Relaxed structures from a DFT study of an adlayer of atomic F on Cu(111)

They can include metastable forms and reference structures, such as a clean host or a free molecule. Learned potentials proposed many of the starting structures, and made any amorphous part.

A slab (Cu64F16), relaxed in rev-vdW-DF2 with the first 32 atoms held:
80
Lattice="10.2041 0 0 -5.102 8.837 0 0 0 20" pbc="T T F"
Cu 1.276 0.736 6
Cu 3.826 0.736 6
Cu 6.378 0.736 6
Cu 8.929 0.736 6
Cu 0 2.946 6
Cu 2.551 2.946 6
Cu 5.102 2.946 6
Cu 7.653 2.946 6
Cu -1.276 5.155 6
Cu 1.275 5.155 6
Cu 3.826 5.155 6
Cu 6.378 5.155 6
Cu -2.551 7.364 6
Cu 0 7.364 6
Cu 2.551 7.364 6
Cu 5.102 7.364 6
Cu 0 0 8.083
Cu 2.551 0 8.083
Cu 5.102 0 8.083
Cu 7.653 0 8.083
Cu -1.276 2.209 8.083
Cu 1.275 2.209 8.083
Cu 3.826 2.209 8.083
Cu 6.378 2.209 8.083
Cu -2.551 4.418 8.083
Cu 0 4.418 8.083
Cu 2.551 4.418 8.083
Cu 5.102 4.418 8.083
Cu -3.827 6.628 8.083
Cu -1.276 6.628 8.083
Cu 1.276 6.628 8.083
Cu 3.826 6.628 8.083
Cu -0.001 1.474 10.153
Cu 2.55 1.474 10.153
Cu 5.101 1.475 10.154
Cu 7.652 1.474 10.153
Cu -1.277 3.684 10.153
Cu 1.275 3.684 10.153
Cu 3.826 3.683 10.154
Cu 6.376 3.683 10.154
Cu -2.552 5.893 10.153
Cu -0.001 5.893 10.153
Cu 2.55 5.893 10.153
Cu 5.101 5.893 10.153
Cu -3.828 8.102 10.153
Cu -1.277 8.102 10.153
Cu 1.274 8.102 10.154
Cu 3.825 8.102 10.153
Cu 1.273 0.739 12.187
Cu 3.824 0.74 12.189
Cu 6.375 0.741 12.188
Cu 8.926 0.74 12.188
Cu -0.002 2.949 12.188
Cu 2.549 2.949 12.187
Cu 5.1 2.948 12.191
Cu 7.651 2.949 12.187
Cu -1.278 5.158 12.188
Cu 1.273 5.158 12.188
Cu 3.824 5.158 12.188
Cu 6.375 5.158 12.188
Cu -2.553 7.367 12.188
Cu -0.002 7.367 12.188
Cu 2.548 7.368 12.188
Cu 5.099 7.367 12.188
F -0.004 0.008 13.523
F 2.546 0.008 13.524
F 5.098 0.008 13.524
F 7.649 0.008 13.524
F -1.28 2.217 13.523
F 1.272 2.217 13.522
F 3.821 2.217 13.526
F 6.374 2.217 13.525
F -2.555 4.426 13.523
F -0.004 4.427 13.524
F 2.546 4.426 13.523
F 5.098 4.427 13.525
F -3.831 6.636 13.524
F -1.28 6.636 13.524
F 1.271 6.636 13.524
F 3.822 6.636 13.524

A slab (Cu64F16), relaxed in rev-vdW-DF2 with the first 32 atoms held:
80
Lattice="10.2041 0 0 -5.102 8.837 0 0 0 20" pbc="T T F"
Cu 1.276 0.736 6
Cu 3.826 0.736 6
Cu 6.378 0.736 6
Cu 8.929 0.736 6
Cu 0 2.946 6
Cu 2.551 2.946 6
Cu 5.102 2.946 6
Cu 7.653 2.946 6
Cu -1.276 5.155 6
Cu 1.275 5.155 6
Cu 3.826 5.155 6
Cu 6.378 5.155 6
Cu -2.551 7.364 6
Cu 0 7.364 6
Cu 2.551 7.364 6
Cu 5.102 7.364 6
Cu 0 0 8.083
Cu 2.551 0 8.083
Cu 5.102 0 8.083
Cu 7.653 0 8.083
Cu -1.276 2.209 8.083
Cu 1.275 2.209 8.083
Cu 3.826 2.209 8.083
Cu 6.378 2.209 8.083
Cu -2.551 4.418 8.083
Cu 0 4.418 8.083
Cu 2.551 4.418 8.083
Cu 5.102 4.418 8.083
Cu -3.827 6.628 8.083
Cu -1.276 6.628 8.083
Cu 1.276 6.628 8.083
Cu 3.826 6.628 8.083
Cu -0.006 1.476 10.158
Cu 2.544 1.478 10.159
Cu 5.093 1.477 10.159
Cu 7.646 1.477 10.158
Cu -1.282 3.685 10.158
Cu 1.27 3.686 10.158
Cu 3.819 3.686 10.159
Cu 6.37 3.686 10.158
Cu -2.555 5.895 10.158
Cu -0.005 5.896 10.157
Cu 2.545 5.895 10.157
Cu 5.096 5.894 10.157
Cu -3.832 8.104 10.157
Cu -1.281 8.104 10.158
Cu 1.27 8.105 10.157
Cu 3.819 8.104 10.158
Cu 1.258 0.746 12.214
Cu 3.808 0.748 12.212
Cu 6.359 0.747 12.213
Cu 8.909 0.749 12.211
Cu -0.017 2.955 12.211
Cu 2.534 2.954 12.212
Cu 5.085 2.957 12.211
Cu 7.634 2.956 12.212
Cu -1.291 5.166 12.21
Cu 1.26 5.165 12.212
Cu 3.808 5.167 12.21
Cu 6.361 5.164 12.211
Cu -2.569 7.374 12.212
Cu -0.016 7.375 12.211
Cu 2.532 7.375 12.212
Cu 5.085 7.376 12.21
F -0.004 1.475 13.559
F 2.548 1.475 13.56
F 5.098 1.476 13.558
F 7.65 1.475 13.558
F -1.278 3.684 13.556
F 1.273 3.685 13.557
F 3.824 3.685 13.556
F 6.374 3.684 13.559
F -2.553 5.893 13.557
F -0.002 5.893 13.557
F 2.548 5.893 13.558
F 5.099 5.894 13.555
F -3.829 8.102 13.558
F -1.279 8.103 13.557
F 1.272 8.103 13.559
F 3.824 8.103 13.556

A slab (Cu64), relaxed in rev-vdW-DF2 with the first 32 atoms held:
64
Lattice="10.2041 0 0 -5.102 8.837 0 0 0 20" pbc="T T F"
Cu 1.276 0.736 6
Cu 3.826 0.736 6
Cu 6.378 0.736 6
Cu 8.929 0.736 6
Cu 0 2.946 6
Cu 2.551 2.946 6
Cu 5.102 2.946 6
Cu 7.653 2.946 6
Cu -1.276 5.155 6
Cu 1.275 5.155 6
Cu 3.826 5.155 6
Cu 6.378 5.155 6
Cu -2.551 7.364 6
Cu 0 7.364 6
Cu 2.551 7.364 6
Cu 5.102 7.364 6
Cu 0 0 8.083
Cu 2.551 0 8.083
Cu 5.102 0 8.083
Cu 7.653 0 8.083
Cu -1.276 2.209 8.083
Cu 1.275 2.209 8.083
Cu 3.826 2.209 8.083
Cu 6.378 2.209 8.083
Cu -2.551 4.418 8.083
Cu 0 4.418 8.083
Cu 2.551 4.418 8.083
Cu 5.102 4.418 8.083
Cu -3.827 6.628 8.083
Cu -1.276 6.628 8.083
Cu 1.276 6.628 8.083
Cu 3.826 6.628 8.083
Cu -0.029 1.492 10.149
Cu 5.072 1.492 10.15
Cu 7.624 1.492 10.149
Cu -1.305 3.701 10.149
Cu 1.246 3.701 10.149
Cu 3.797 3.701 10.149
Cu 6.348 3.701 10.149
Cu -2.58 5.911 10.15
Cu -0.03 5.91 10.149
Cu 2.522 5.91 10.149
Cu 5.073 5.91 10.149
Cu 1.246 8.12 10.149
Cu 3.797 8.12 10.149
Cu 2.521 1.492 10.15
Cu -3.856 8.12 10.15
Cu -1.305 8.12 10.15
Cu 1.24 0.76 12.21
Cu 3.793 0.76 12.21
Cu 6.344 0.759 12.209
Cu 8.894 0.759 12.209
Cu -0.035 2.969 12.209
Cu 2.516 2.969 12.208
Cu 5.068 2.969 12.209
Cu 7.619 2.969 12.209
Cu -1.31 5.178 12.209
Cu 1.241 5.178 12.209
Cu 3.792 5.178 12.209
Cu 6.343 5.178 12.209
Cu -2.586 7.386 12.21
Cu -0.034 7.387 12.208
Cu 2.516 7.387 12.209
Cu 5.067 7.387 12.209
